Relaxed crystal structures

Dy6IrO12 (R-3), relaxed in r2SCAN+rVV10:
{"group": "R-3", "cell": {"a": 9.721, "c": 9.285}, "sites": [["Dy", "18f", 0.0432, 0.2554, 0.6438], ["Ir", "3a", 0, 0, 0], ["O", "18f", 0.0336, 0.2236, 0.4009], ["O", "18f", 0.0422, 0.1868, 0.8889]]}

Ac6IrO12 (R-3), relaxed in r2SCAN+rVV10:
{"group": "R-3", "cell": {"a": 10.613, "c": 10.197}, "sites": [["Ac", "18f", 0.0499, 0.2556, 0.6515], ["Ir", "3a", 0, 0, 0], ["O", "18f", 0.0416, 0.1724, 0.8959], ["O", "18f", 0.0408, 0.229, 0.4065]]}

Dy6WO12 (R-3), relaxed in r2SCAN+rVV10:
{"group": "R-3", "cell": {"a": 9.725, "c": 9.289}, "sites": [["Dy", "18f", 0.0424, 0.2552, 0.6433], ["W", "3a", 0, 0, 0], ["O", "18f", 0.0329, 0.223, 0.4001], ["O", "18f", 0.0385, 0.1835, 0.8876]]}
